Relaxed structures from a DFT study of As on P's site at the coherent twin boundary on (111) in InP (F-43m)

They can include metastable forms and reference structures, such as a clean host or a free molecule. Learned potentials proposed many of the starting structures, and made any amorphous part.

A guest at one site (AsIn120P119), relaxed in r2SCAN:
240
Lattice="12.5304 -7.2345 0 0 14.4689 0 0 0 34.1194" pbc="T T T"
P 6.264 -3.617 2.548
P 10.437 -3.614 2.541
P 0 0 2.544
P 4.177 0 2.544
P 8.353 0.001 2.548
P 2.089 3.617 2.544
P 6.271 3.62 2.54
P 10.444 3.618 2.548
P 0 7.233 2.548
P 4.177 7.233 2.548
P 8.355 7.235 2.548
P 2.089 10.845 2.541
In 8.353 -4.822 3.399
In 12.525 -4.819 3.387
In 6.264 -1.205 3.4
In 10.441 -1.205 3.399
In 4.183 2.415 3.387
In 8.355 2.413 3.399
In 2.089 6.027 3.4
In 6.267 6.029 3.399
In 10.444 6.03 3.4
In 0.001 9.645 3.399
In 4.177 9.645 3.399
In 2.089 13.256 3.387
P 12.521 -4.817 5.941
P 4.186 2.417 5.941
P 2.089 13.252 5.941
P 8.353 -4.821 5.956
P 6.264 -1.205 5.958
P 10.441 -1.206 5.956
P 8.355 2.413 5.956
P 2.089 6.027 5.958
P 6.267 6.029 5.956
P 10.444 6.03 5.958
P 0.001 9.645 5.956
P 4.176 9.645 5.956
In 10.442 -6.027 6.814
In 4.176 -2.412 6.814
In 8.353 -2.411 6.815
In 2.089 1.206 6.752
In 6.266 1.208 6.814
In 10.442 1.206 6.813
In -0.001 4.823 6.814
In 4.179 4.823 6.814
In 8.356 4.824 6.815
In 2.089 8.439 6.815
In 6.266 8.44 6.813
In 0.002 12.056 6.814
P 8.351 -2.41 9.381
P 12.521 -2.397 9.38
As 2.088 1.206 9.379
P 6.283 1.207 9.38
P 10.442 1.206 9.378
P 4.187 4.837 9.38
P 8.357 4.825 9.38
P 12.523 4.807 9.38
P 2.089 8.437 9.381
P 6.265 8.44 9.378
P 10.425 8.441 9.38
P 4.185 12.042 9.38
In 6.263 -1.205 10.233
In 10.434 -1.199 10.234
In 8.364 2.415 10.234
In 12.529 2.401 10.234
In 2.088 6.026 10.233
In 6.274 6.035 10.234
In 10.444 6.03 10.233
In 4.178 9.635 10.234
In 8.344 9.65 10.234
In 12.481 -4.794 10.254
In 4.226 2.44 10.254
In 2.088 13.206 10.254
P 8.352 -4.821 12.791
P 12.521 -4.818 12.806
P 6.265 -1.206 12.79
P 10.44 -1.205 12.791
P 4.186 2.416 12.806
P 8.355 2.413 12.791
P 2.089 6.029 12.79
P 6.268 6.029 12.791
P 10.442 6.029 12.79
P 0.001 9.643 12.791
P 4.176 9.643 12.791
P 2.089 13.253 12.807
In 4.178 -0.001 13.643
In 8.353 0.002 13.643
In 2.088 3.619 13.643
In 10.444 3.617 13.643
In -0.001 7.233 13.643
In 4.178 7.233 13.643
In 8.354 7.236 13.643
In 12.529 7.233 13.643
In 6.263 10.851 13.643
In 10.434 -3.613 13.654
In 6.273 3.621 13.654
In 2.088 10.842 13.654
P 6.264 -3.617 16.201
P 10.438 -3.615 16.21
P 0 0 16.202
P 4.177 0 16.202
P 8.353 0 16.201
P 2.088 3.617 16.202
P 6.269 3.619 16.21
P 10.443 3.617 16.201
P 0 7.233 16.201
P 4.177 7.233 16.201
P 8.354 7.235 16.201
P 2.088 10.847 16.21
In 10.442 -6.029 17.055
In 4.177 -2.412 17.055
In 8.35 -2.41 17.057
In 2.088 1.205 17.053
In 6.265 1.205 17.055
In 10.442 1.205 17.053
In 0 4.822 17.055
In 4.177 4.822 17.055
In 8.357 4.825 17.057
In 2.088 8.436 17.057
In 6.265 8.44 17.053
In 0 12.057 17.055
P 10.442 -6.029 19.612
P 4.177 -2.412 19.612
P 8.352 -2.411 19.614
P 2.088 1.205 19.611
P 6.265 1.205 19.612
P 10.442 1.205 19.611
P 0 4.823 19.612
P 4.177 4.823 19.612
P 8.355 4.823 19.614
P 2.088 8.438 19.614
P 6.265 8.44 19.611
P 0 12.057 19.612
In 8.353 -4.823 20.463
In 2.088 -1.206 20.463
In 6.264 -1.206 20.465
In 10.442 -1.206 20.463
In 0 2.411 20.463
In 4.177 2.411 20.463
In 8.354 2.411 20.463
In 2.088 6.027 20.465
In 6.265 6.028 20.463
In 10.443 6.029 20.465
In 0 9.645 20.463
In 4.177 9.645 20.463
P 8.353 -4.823 23.02
P 2.088 -1.206 23.02
P 6.265 -1.206 23.021
P 10.442 -1.206 23.019
P 0 2.411 23.02
P 4.177 2.411 23.02
P 8.354 2.411 23.019
P 2.088 6.028 23.021
P 6.265 6.028 23.02
P 10.442 6.028 23.021
P 0 9.645 23.02
P 4.177 9.645 23.02
In 6.265 -3.618 23.876
In 10.442 -3.618 23.876
In 0 0 23.876
In 4.176 0 23.876
In 8.354 0 23.876
In 2.088 3.616 23.876
In 6.265 3.617 23.876
In 10.442 3.617 23.876
In 0 7.234 23.876
In 4.177 7.234 23.876
In 8.353 7.234 23.876
In 2.088 10.851 23.876
P 6.265 -3.618 26.44
P 10.442 -3.617 26.44
P 0 0 26.44
P 4.177 0 26.44
P 8.354 0 26.44
P 2.088 3.617 26.44
P 6.265 3.617 26.44
P 10.442 3.617 26.44
P 0 7.234 26.44
P 4.177 7.234 26.44
P 8.354 7.234 26.44
P 2.088 10.851 26.44
In 8.354 -4.823 27.291
In 2.089 -1.206 27.291
In 6.265 -1.206 27.29
In 10.442 -1.206 27.291
In 0 2.411 27.291
In 4.177 2.411 27.291
In 8.354 2.411 27.291
In 2.089 6.028 27.29
In 6.266 6.029 27.291
In 10.442 6.029 27.29
In 0 9.646 27.291
In 4.177 9.646 27.291
P 8.353 -4.823 29.848
P 2.089 -1.206 29.848
P 6.265 -1.206 29.846
P 10.442 -1.206 29.848
P 0 2.411 29.848
P 4.177 2.411 29.848
P 8.354 2.411 29.848
P 2.088 6.028 29.846
P 6.266 6.029 29.848
P 10.443 6.029 29.846
P 0 9.645 29.848
P 4.177 9.645 29.848
In 10.442 -6.029 30.698
In 4.177 -2.412 30.698
In 8.353 -2.411 30.698
In 2.089 1.206 30.699
In 6.266 1.206 30.698
In 10.442 1.206 30.7
In 0 4.823 30.698
In 4.177 4.823 30.698
In 8.355 4.823 30.698
In 2.089 8.439 30.698
In 6.265 8.44 30.7
In 0 12.057 30.698
P 10.442 -6.028 33.255
P 4.177 -2.412 33.256
P 8.351 -2.41 33.255
P 2.089 1.206 33.256
P 6.266 1.206 33.255
P 10.442 1.206 33.258
P 0 4.823 33.255
P 4.178 4.823 33.255
P 8.356 4.824 33.255
P 2.089 8.437 33.255
P 6.265 8.44 33.258
P 0 12.057 33.255
In 6.265 -3.617 34.109
In 10.44 -3.616 34.104
In 0 0 34.106
In 4.178 0 34.106
In 8.353 0.001 34.109
In 2.089 3.618 34.106
In 6.268 3.619 34.104
In 10.443 3.617 34.109
In 0 7.234 34.109
In 4.177 7.234 34.109
In 8.355 7.235 34.109
In 2.089 10.849 34.104

A guest at one site (AsIn120P119), relaxed in r2SCAN:
240
Lattice="12.5304 -7.2345 0 0 14.4689 0 0 0 34.1194" pbc="T T T"
P 6.265 -3.617 2.547
P 10.442 -3.617 2.547
P -0.001 0 2.548
P 4.177 -0.012 2.532
P 8.355 0 2.548
P 2.078 3.623 2.532
P 6.276 3.623 2.532
P 10.442 3.618 2.547
P 0 7.234 2.547
P 4.177 7.236 2.548
P 8.354 7.234 2.547
P 2.089 10.852 2.547
In 4.177 2.412 3.335
In 8.354 -4.823 3.398
In 2.087 -1.206 3.4
In 6.267 -1.205 3.4
In 10.443 -1.206 3.402
In -0.001 2.41 3.4
In 8.355 2.41 3.4
In 2.09 6.03 3.4
In 6.265 6.03 3.4
In 10.441 6.028 3.402
In 0 9.646 3.398
In 4.177 9.647 3.402
P 8.354 -4.823 5.955
P 12.513 -4.822 5.958
P 6.273 -1.221 5.958
P 10.445 -1.207 5.96
As 4.177 2.412 5.955
P 8.371 2.412 5.958
P 2.079 6.043 5.958
P 6.274 6.044 5.958
P 10.44 6.028 5.96
P 0 9.646 5.955
P 4.177 9.649 5.96
P 2.08 13.248 5.958
In 4.177 -2.409 6.82
In 8.361 -2.418 6.817
In 2.039 1.178 6.835
In 6.315 1.178 6.835
In 10.452 1.204 6.817
In 0.002 4.822 6.82
In 8.352 4.822 6.82
In 12.523 4.816 6.817
In 4.177 4.881 6.835
In 10.432 8.438 6.817
In 2.086 8.45 6.817
In 6.268 8.451 6.817
P 4.177 -2.409 9.385
P 8.355 -2.412 9.382
P 2.079 1.201 9.396
P 6.274 1.201 9.396
P 10.444 1.205 9.382
P 0.002 4.822 9.385
P 4.177 4.834 9.396
P 8.352 4.822 9.385
P 12.529 4.822 9.382
P 2.088 8.443 9.382
P 6.266 8.443 9.382
P 10.44 8.44 9.382
In 8.354 -4.823 10.236
In 12.524 -4.823 10.241
In 6.268 -1.21 10.241
In 10.443 -1.206 10.234
In 4.177 2.412 10.222
In 8.359 2.412 10.241
In 2.085 6.034 10.241
In 6.268 6.034 10.241
In 10.441 6.028 10.234
In 0 9.646 10.236
In 4.177 9.647 10.234
In 2.086 13.258 10.241
P 8.354 -4.823 12.793
P 12.528 -4.822 12.796
P 6.266 -1.208 12.796
P 10.442 -1.205 12.792
P 4.177 2.412 12.783
P 8.356 2.413 12.796
P 2.087 6.031 12.796
P 6.267 6.031 12.796
P 10.442 6.029 12.792
P 0 9.646 12.793
P 4.177 9.646 12.792
P 2.088 13.261 12.796
In 10.44 -3.616 13.646
In -0.001 0 13.645
In 4.177 0.002 13.641
In 8.354 0 13.644
In 12.529 0.001 13.646
In 2.09 3.617 13.642
In 6.264 3.617 13.641
In 10.444 3.619 13.646
In 4.177 7.235 13.645
In 8.355 7.236 13.646
In 2.089 10.85 13.646
In 6.265 10.85 13.646
P 6.265 -3.618 16.203
P 10.442 -3.617 16.203
P 0 0 16.202
P 4.177 0.001 16.2
P 8.354 0 16.202
P 2.089 3.617 16.2
P 6.265 3.617 16.2
P 10.443 3.618 16.203
P 0 7.235 16.203
P 4.177 7.235 16.202
P 8.354 7.235 16.203
P 2.088 10.851 16.203
In 10.442 -6.028 17.054
In 4.177 -2.411 17.052
In 8.353 -2.411 17.054
In 2.089 1.206 17.052
In 6.265 1.206 17.052
In 10.442 1.206 17.054
In 0.001 4.823 17.052
In 4.177 4.823 17.052
In 8.353 4.823 17.052
In 2.088 8.44 17.054
In 6.265 8.44 17.054
In 0 12.058 17.054
P 10.442 -6.029 19.611
P 4.177 -2.411 19.61
P 8.354 -2.411 19.611
P 2.089 1.206 19.61
P 6.265 1.206 19.61
P 10.442 1.206 19.611
P 0 4.823 19.61
P 4.177 4.823 19.61
P 8.353 4.823 19.61
P 2.089 8.44 19.611
P 6.265 8.44 19.611
P 0 12.058 19.611
In 8.354 -4.823 20.462
In 2.089 -1.206 20.462
In 6.265 -1.205 20.462
In 10.442 -1.206 20.462
In 0 2.412 20.462
In 4.177 2.412 20.461
In 8.353 2.412 20.462
In 2.088 6.028 20.462
In 6.265 6.028 20.462
In 10.442 6.029 20.462
In 0 9.646 20.462
In 4.177 9.646 20.462
P 8.354 -4.823 23.019
P 2.089 -1.206 23.018
P 6.265 -1.206 23.018
P 10.442 -1.206 23.018
P 0 2.412 23.018
P 4.177 2.411 23.018
P 8.354 2.412 23.018
P 2.088 6.028 23.018
P 6.265 6.028 23.018
P 10.442 6.029 23.018
P 0 9.646 23.019
P 4.177 9.646 23.018
In 6.265 -3.617 23.875
In 10.442 -3.617 23.875
In 0 0 23.873
In 4.177 0 23.875
In 8.353 0 23.873
In 2.088 3.617 23.875
In 6.265 3.617 23.875
In 10.442 3.617 23.875
In 0 7.234 23.875
In 4.177 7.234 23.873
In 8.354 7.234 23.875
In 2.088 10.852 23.875
P 6.265 -3.618 26.439
P 10.442 -3.617 26.439
P 0.001 0 26.438
P 4.177 0 26.439
P 8.353 0 26.438
P 2.089 3.617 26.439
P 6.265 3.617 26.439
P 10.443 3.617 26.439
P 0 7.235 26.439
P 4.177 7.234 26.438
P 8.354 7.235 26.439
P 2.089 10.851 26.439
In 8.354 -4.823 27.29
In 2.089 -1.206 27.289
In 6.266 -1.206 27.289
In 10.441 -1.205 27.288
In 0 2.411 27.289
In 4.177 2.412 27.29
In 8.354 2.411 27.289
In 2.089 6.029 27.289
In 6.266 6.029 27.289
In 10.443 6.029 27.288
In 0 9.646 27.29
In 4.177 9.645 27.288
P 8.354 -4.823 29.847
P 2.089 -1.206 29.845
P 6.265 -1.206 29.845
P 10.44 -1.204 29.845
P 0 2.412 29.845
P 4.177 2.411 29.846
P 8.354 2.412 29.845
P 2.088 6.029 29.845
P 6.266 6.029 29.845
P 10.445 6.03 29.845
P 0 9.646 29.847
P 4.177 9.643 29.845
In 10.443 -6.028 30.699
In 8.353 -2.411 30.699
In 12.528 -2.41 30.693
In 2.088 1.205 30.697
In 6.266 1.205 30.697
In 10.442 1.206 30.699
In 4.177 4.824 30.697
In 8.357 4.824 30.693
In 2.088 8.44 30.699
In 6.266 8.44 30.699
In 0.001 12.057 30.699
In 4.177 12.054 30.693
P 12.525 -2.408 33.249
P 8.359 4.826 33.249
P 4.177 12.051 33.249
P 10.443 -6.028 33.257
P 8.353 -2.411 33.257
P 2.088 1.206 33.254
P 6.266 1.206 33.254
P 10.441 1.207 33.257
P 4.177 4.823 33.254
P 2.088 8.439 33.257
P 6.266 8.439 33.257
P 0.001 12.058 33.257
In 6.265 -3.618 34.108
In 10.442 -3.616 34.108
In 0.001 0 34.109
In 4.177 -0.008 34.097
In 8.353 0 34.109
In 2.082 3.621 34.097
In 6.272 3.621 34.097
In 10.443 3.618 34.108
In -0.001 7.235 34.108
In 4.177 7.234 34.109
In 8.355 7.235 34.109
In 2.089 10.851 34.108

A guest at one site (AsIn120P119), relaxed in r2SCAN:
240
Lattice="12.5304 -7.2345 0 0 14.4689 0 0 0 34.1194" pbc="T T T"
P 10.441 -3.616 2.546
P 0 0 2.547
P 4.177 0 2.547
P 8.354 0 2.547
P 12.529 0.001 2.546
P 2.089 3.617 2.547
P 6.265 3.617 2.547
P 10.444 3.618 2.546
P 4.177 7.234 2.547
P 8.355 7.235 2.546
P 2.089 10.85 2.546
P 6.265 10.85 2.546
In 8.354 -4.823 3.399
In 2.089 -1.207 3.396
In 6.265 -1.207 3.396
In 10.442 -1.205 3.399
In -0.001 2.413 3.396
In 4.177 2.412 3.4
In 8.355 2.413 3.396
In 2.087 6.029 3.396
In 6.267 6.029 3.396
In 10.443 6.029 3.399
In 0 9.646 3.399
In 4.177 9.645 3.399
P 8.354 -4.823 5.956
P 12.527 -4.821 5.952
P 6.266 -1.209 5.952
P 10.442 -1.205 5.956
P 4.177 2.412 5.957
P 8.357 2.413 5.952
P 2.086 6.031 5.952
P 6.269 6.031 5.952
P 10.443 6.029 5.956
P 0 9.646 5.956
P 4.177 9.646 5.956
P 2.088 13.259 5.952
In 10.442 -6.029 6.813
In 4.177 -2.412 6.812
In 8.354 -2.412 6.813
In 2.083 1.203 6.802
In 6.271 1.202 6.802
In 10.443 1.206 6.813
In 0 4.823 6.812
In 4.177 4.83 6.802
In 8.354 4.823 6.812
In 2.089 8.441 6.813
In 6.266 8.441 6.813
In 0 12.057 6.813
P 10.442 -6.029 9.378
P 4.177 -2.413 9.378
P 8.354 -2.412 9.378
P 2.079 1.2 9.364
P 6.276 1.2 9.364
P 10.442 1.206 9.378
P -0.001 4.824 9.378
P 4.177 4.834 9.364
P 8.355 4.823 9.378
P 2.089 8.44 9.378
P 6.266 8.44 9.378
P 0 12.057 9.378
In 8.354 -4.823 10.229
In 2.09 -1.207 10.23
In 6.264 -1.207 10.23
In 10.441 -1.205 10.231
In 0 2.413 10.23
In 4.177 2.411 10.168
In 8.354 2.413 10.23
In 2.087 6.028 10.23
In 6.267 6.028 10.23
In 10.443 6.029 10.231
In 0 9.646 10.229
In 4.177 9.644 10.231
P 8.354 -4.823 12.786
P 12.514 -4.823 12.788
P 6.274 -1.221 12.788
P 10.44 -1.205 12.788
As 4.177 2.411 12.788
P 8.371 2.411 12.788
P 2.08 6.043 12.788
P 6.274 6.043 12.788
P 10.445 6.03 12.788
P 0 9.646 12.786
P 4.177 9.643 12.788
P 2.081 13.248 12.788
In 10.433 -3.614 13.642
In 0.002 0 13.643
In 8.353 0 13.643
In 12.523 0.006 13.642
In 10.452 3.62 13.642
In 4.177 7.233 13.643
In 8.362 7.241 13.642
In 2.087 10.841 13.642
In 6.268 10.841 13.642
In 4.177 -0.057 13.662
In 2.039 3.645 13.662
In 6.315 3.645 13.663
P 10.441 -3.616 16.201
P 0 -0.001 16.201
P 4.177 -0.011 16.216
P 8.354 -0.001 16.201
P 12.529 0 16.201
P 2.08 3.622 16.216
P 6.275 3.622 16.216
P 10.444 3.619 16.201
P 4.177 7.234 16.201
P 8.356 7.235 16.201
P 2.09 10.849 16.201
P 6.265 10.849 16.201
In 10.443 -6.027 17.053
In 8.352 -2.412 17.054
In 12.523 -2.408 17.064
In 2.087 1.204 17.053
In 6.267 1.204 17.053
In 10.442 1.207 17.054
In 4.177 4.824 17.053
In 8.362 4.827 17.064
In 2.087 8.438 17.054
In 6.267 8.438 17.054
In 4.177 12.048 17.064
In 0.002 12.056 17.053
P 10.443 -6.029 19.611
P 8.353 -2.412 19.611
P 12.527 -2.41 19.62
P 2.089 1.205 19.612
P 6.266 1.205 19.612
P 10.442 1.206 19.612
P 4.177 4.823 19.612
P 8.358 4.824 19.62
P 2.088 8.439 19.612
P 6.266 8.439 19.611
P 0.001 12.057 19.611
P 4.177 12.053 19.62
In 8.354 -4.824 20.463
In 2.089 -1.206 20.465
In 6.265 -1.206 20.465
In 10.439 -1.204 20.467
In 0 2.411 20.464
In 4.177 2.411 20.463
In 8.354 2.411 20.465
In 2.089 6.028 20.464
In 6.265 6.028 20.464
In 10.446 6.03 20.467
In 0 9.645 20.463
In 4.177 9.641 20.467
P 8.354 -4.824 23.02
P 2.089 -1.206 23.021
P 6.266 -1.206 23.021
P 10.441 -1.206 23.023
P 0 2.411 23.021
P 4.177 2.411 23.02
P 8.354 2.411 23.021
P 2.089 6.028 23.021
P 6.265 6.028 23.021
P 10.444 6.029 23.023
P 0 9.645 23.02
P 4.177 9.644 23.023
In 6.265 -3.618 23.877
In 10.442 -3.618 23.877
In 0.001 0 23.879
In 4.177 -0.001 23.877
In 8.353 0 23.879
In 2.089 3.616 23.877
In 6.265 3.616 23.877
In 10.442 3.616 23.877
In 0 7.234 23.877
In 4.177 7.233 23.879
In 8.354 7.234 23.877
In 2.088 10.851 23.877
P 6.266 -3.618 26.441
P 10.442 -3.618 26.441
P 0.001 0 26.443
P 4.177 0 26.441
P 8.354 0 26.443
P 2.089 3.617 26.441
P 6.265 3.617 26.441
P 10.442 3.617 26.441
P 0 7.234 26.441
P 4.177 7.234 26.443
P 8.354 7.234 26.441
P 2.089 10.851 26.441
In 8.354 -4.823 27.292
In 2.089 -1.206 27.292
In 6.265 -1.206 27.292
In 10.443 -1.206 27.292
In 0 2.411 27.292
In 4.177 2.411 27.292
In 8.354 2.411 27.292
In 2.089 6.028 27.292
In 6.266 6.028 27.292
In 10.442 6.028 27.292
In 0 9.646 27.292
In 4.177 9.646 27.292
P 8.354 -4.823 29.848
P 2.089 -1.206 29.849
P 6.265 -1.206 29.849
P 10.442 -1.206 29.848
P 0 2.411 29.849
P 4.177 2.411 29.849
P 8.354 2.411 29.849
P 2.088 6.028 29.849
P 6.266 6.028 29.849
P 10.442 6.028 29.848
P 0 9.646 29.848
P 4.177 9.646 29.848
In 10.442 -6.029 30.699
In 4.177 -2.412 30.7
In 8.354 -2.412 30.699
In 2.089 1.205 30.7
In 6.265 1.205 30.7
In 10.442 1.206 30.699
In 0 4.823 30.7
In 4.177 4.823 30.7
In 8.354 4.823 30.7
In 2.089 8.44 30.699
In 6.265 8.44 30.699
In 0 12.057 30.699
P 10.443 -6.029 33.257
P 4.177 -2.412 33.258
P 8.353 -2.412 33.257
P 2.089 1.206 33.257
P 6.265 1.206 33.257
P 10.442 1.206 33.257
P 0 4.823 33.258
P 4.177 4.823 33.257
P 8.354 4.823 33.258
P 2.088 8.439 33.257
P 6.265 8.439 33.257
P 0.001 12.057 33.257
In 6.265 -3.618 34.108
In 10.442 -3.617 34.108
In 0 0 34.109
In 4.177 0 34.109
In 8.354 0 34.109
In 2.089 3.617 34.109
In 6.265 3.617 34.109
In 10.443 3.618 34.108
In 0 7.235 34.108
In 4.177 7.234 34.109
In 8.355 7.235 34.108
In 2.089 10.851 34.108

A guest at one site (AsIn120P119), relaxed in r2SCAN:
240
Lattice="12.5304 -7.2345 0 0 14.4689 0 0 0 34.1194" pbc="T T T"
P 6.268 -3.618 2.549
P 10.434 -3.602 2.549
As 0 0.001 2.548
P 4.194 0.001 2.549
P 8.354 0 2.546
P 2.098 3.632 2.549
P 6.263 3.616 2.55
P 10.434 3.603 2.549
P 0 7.238 2.549
P 4.177 7.235 2.546
P 8.337 7.235 2.549
P 2.097 10.837 2.549
In 8.355 -4.823 3.404
In 2.138 -1.234 3.422
In 6.275 -1.208 3.403
In 10.441 -1.195 3.403
In 4.176 2.411 3.404
In 8.346 2.405 3.403
In 0.001 2.469 3.423
In 2.091 6.039 3.403
In 6.256 6.026 3.403
In 10.393 6.001 3.422
In 0.001 9.648 3.404
In 4.185 9.64 3.403
P 8.354 -4.822 5.961
P 2.098 -1.21 5.975
P 6.267 -1.207 5.961
P 10.443 -1.203 5.961
P 0.001 2.422 5.975
P 4.178 2.412 5.961
P 8.352 2.412 5.961
P 2.088 6.032 5.961
P 6.264 6.027 5.961
P 10.434 6.024 5.975
P 0.001 9.646 5.961
P 4.18 9.646 5.961
In 10.441 -6.027 6.817
In 4.185 -2.415 6.829
In 8.356 -2.41 6.818
In 2.09 1.207 6.817
In 6.266 1.204 6.818
In 10.441 1.208 6.818
In 0.001 4.832 6.829
In 4.176 4.825 6.818
In 8.347 4.819 6.829
In 2.091 8.442 6.818
In 6.266 8.439 6.818
In 0.001 12.057 6.817
P 10.443 -6.028 9.382
P 4.18 -2.413 9.391
P 8.355 -2.411 9.383
P 2.089 1.206 9.382
P 6.265 1.205 9.383
P 10.442 1.207 9.383
P 0.001 4.827 9.391
P 4.176 4.823 9.383
P 8.351 4.822 9.391
P 2.09 8.442 9.383
P 6.267 8.44 9.383
P 0.001 12.058 9.382
In 8.355 -4.823 10.234
In 2.089 -1.205 10.233
In 6.268 -1.205 10.237
In 10.441 -1.203 10.237
In 0 2.412 10.233
In 4.176 2.412 10.234
In 8.353 2.41 10.237
In 2.09 6.031 10.237
In 6.263 6.029 10.237
In 10.442 6.029 10.233
In 0 9.647 10.234
In 4.179 9.644 10.237
P 8.354 -4.823 12.791
P 2.089 -1.205 12.791
P 6.267 -1.205 12.793
P 10.442 -1.205 12.793
P 0.001 2.412 12.791
P 4.177 2.412 12.791
P 8.354 2.411 12.793
P 2.09 6.03 12.793
P 6.265 6.029 12.793
P 10.443 6.029 12.791
P 0.001 9.646 12.791
P 4.178 9.645 12.793
In 6.266 -3.617 13.643
In 10.443 -3.617 13.642
In 0 0 13.642
In 4.177 0 13.642
In 8.354 0 13.646
In 2.089 3.617 13.642
In 6.265 3.617 13.643
In 10.443 3.618 13.642
In 0 7.235 13.643
In 4.177 7.235 13.646
In 8.354 7.235 13.642
In 2.089 10.852 13.642
P 6.266 -3.617 16.2
P 10.443 -3.617 16.2
P 0 0 16.2
P 4.177 0 16.2
P 8.354 0 16.202
P 2.089 3.617 16.2
P 6.266 3.617 16.2
P 10.443 3.618 16.2
P 0 7.235 16.2
P 4.177 7.235 16.202
P 8.354 7.235 16.2
P 2.089 10.852 16.2
In 10.442 -6.029 17.051
In 4.177 -2.411 17.051
In 8.354 -2.412 17.052
In 2.089 1.206 17.052
In 6.265 1.206 17.052
In 10.443 1.206 17.052
In 0 4.823 17.052
In 4.177 4.823 17.052
In 8.354 4.823 17.051
In 2.088 8.441 17.052
In 6.266 8.44 17.052
In 0 12.058 17.051
P 10.442 -6.029 19.609
P 4.177 -2.411 19.609
P 8.354 -2.412 19.609
P 2.089 1.206 19.609
P 6.265 1.206 19.609
P 10.443 1.206 19.609
P 0 4.823 19.609
P 4.177 4.823 19.609
P 8.354 4.823 19.609
P 2.088 8.44 19.609
P 6.266 8.44 19.609
P 0 12.057 19.609
In 8.354 -4.823 20.461
In 2.089 -1.206 20.46
In 6.265 -1.206 20.46
In 10.442 -1.206 20.46
In 0 2.411 20.46
In 4.177 2.411 20.461
In 8.354 2.411 20.46
In 2.089 6.029 20.46
In 6.265 6.029 20.46
In 10.442 6.029 20.46
In 0 9.646 20.461
In 4.177 9.646 20.46
P 8.354 -4.823 23.017
P 2.089 -1.206 23.017
P 6.266 -1.205 23.016
P 10.442 -1.206 23.016
P 0 2.411 23.017
P 4.177 2.412 23.017
P 8.354 2.411 23.016
P 2.089 6.029 23.016
P 6.265 6.029 23.016
P 10.442 6.029 23.017
P 0 9.646 23.017
P 4.177 9.645 23.016
In 6.264 -3.617 23.872
In 10.442 -3.617 23.873
In 0 0 23.873
In 4.177 0 23.873
In 8.354 0 23.874
In 2.088 3.617 23.873
In 6.266 3.618 23.872
In 10.442 3.617 23.873
In 0 7.233 23.872
In 4.177 7.234 23.874
In 8.353 7.234 23.873
In 2.089 10.851 23.873
P 6.263 -3.616 26.436
P 10.442 -3.617 26.437
P 0 0 26.438
P 4.177 0 26.437
P 8.354 0 26.439
P 2.089 3.617 26.437
P 6.268 3.619 26.436
P 10.442 3.617 26.437
P 0 7.231 26.436
P 4.177 7.234 26.439
P 8.354 7.235 26.437
P 2.089 10.851 26.437
In 8.351 -4.822 27.284
In 2.089 -1.206 27.287
In 6.265 -1.205 27.289
In 10.442 -1.206 27.289
In 0 2.412 27.287
In 4.18 2.413 27.284
In 8.355 2.411 27.289
In 2.089 6.028 27.289
In 6.266 6.029 27.289
In 10.442 6.028 27.287
In 0 9.643 27.284
In 4.177 9.646 27.289
P 8.348 -4.82 29.84
P 2.089 -1.206 29.844
P 6.265 -1.205 29.847
P 10.442 -1.207 29.847
P 0 2.411 29.844
P 4.183 2.415 29.84
P 8.355 2.412 29.847
P 2.089 6.028 29.847
P 6.266 6.029 29.847
P 10.442 6.029 29.844
P 0 9.639 29.84
P 4.176 9.646 29.846
In 10.436 -6.025 30.687
In 4.177 -2.411 30.698
In 8.353 -2.411 30.698
In 2.095 1.209 30.687
In 6.267 1.206 30.698
In 10.443 1.205 30.698
In 0 4.822 30.698
In 4.178 4.823 30.698
In 8.355 4.823 30.698
In 2.089 8.439 30.698
In 6.265 8.441 30.698
In 0 12.05 30.687
P 10.432 -6.023 33.242
P 2.099 1.212 33.242
P 0 12.046 33.242
P 4.178 -2.412 33.256
P 8.354 -2.411 33.256
P 6.266 1.206 33.256
P 10.443 1.206 33.256
P 0 4.824 33.257
P 4.177 4.823 33.256
P 8.353 4.823 33.257
P 2.089 8.44 33.256
P 6.265 8.441 33.256
In 0.001 0 34.047
In 6.266 -3.617 34.111
In 10.443 -3.616 34.109
In 4.178 -0.001 34.109
In 8.354 0 34.108
In 2.088 3.619 34.109
In 6.265 3.617 34.111
In 10.441 3.618 34.109
In 0 7.236 34.111
In 4.177 7.235 34.108
In 8.353 7.233 34.109
In 2.091 10.852 34.109
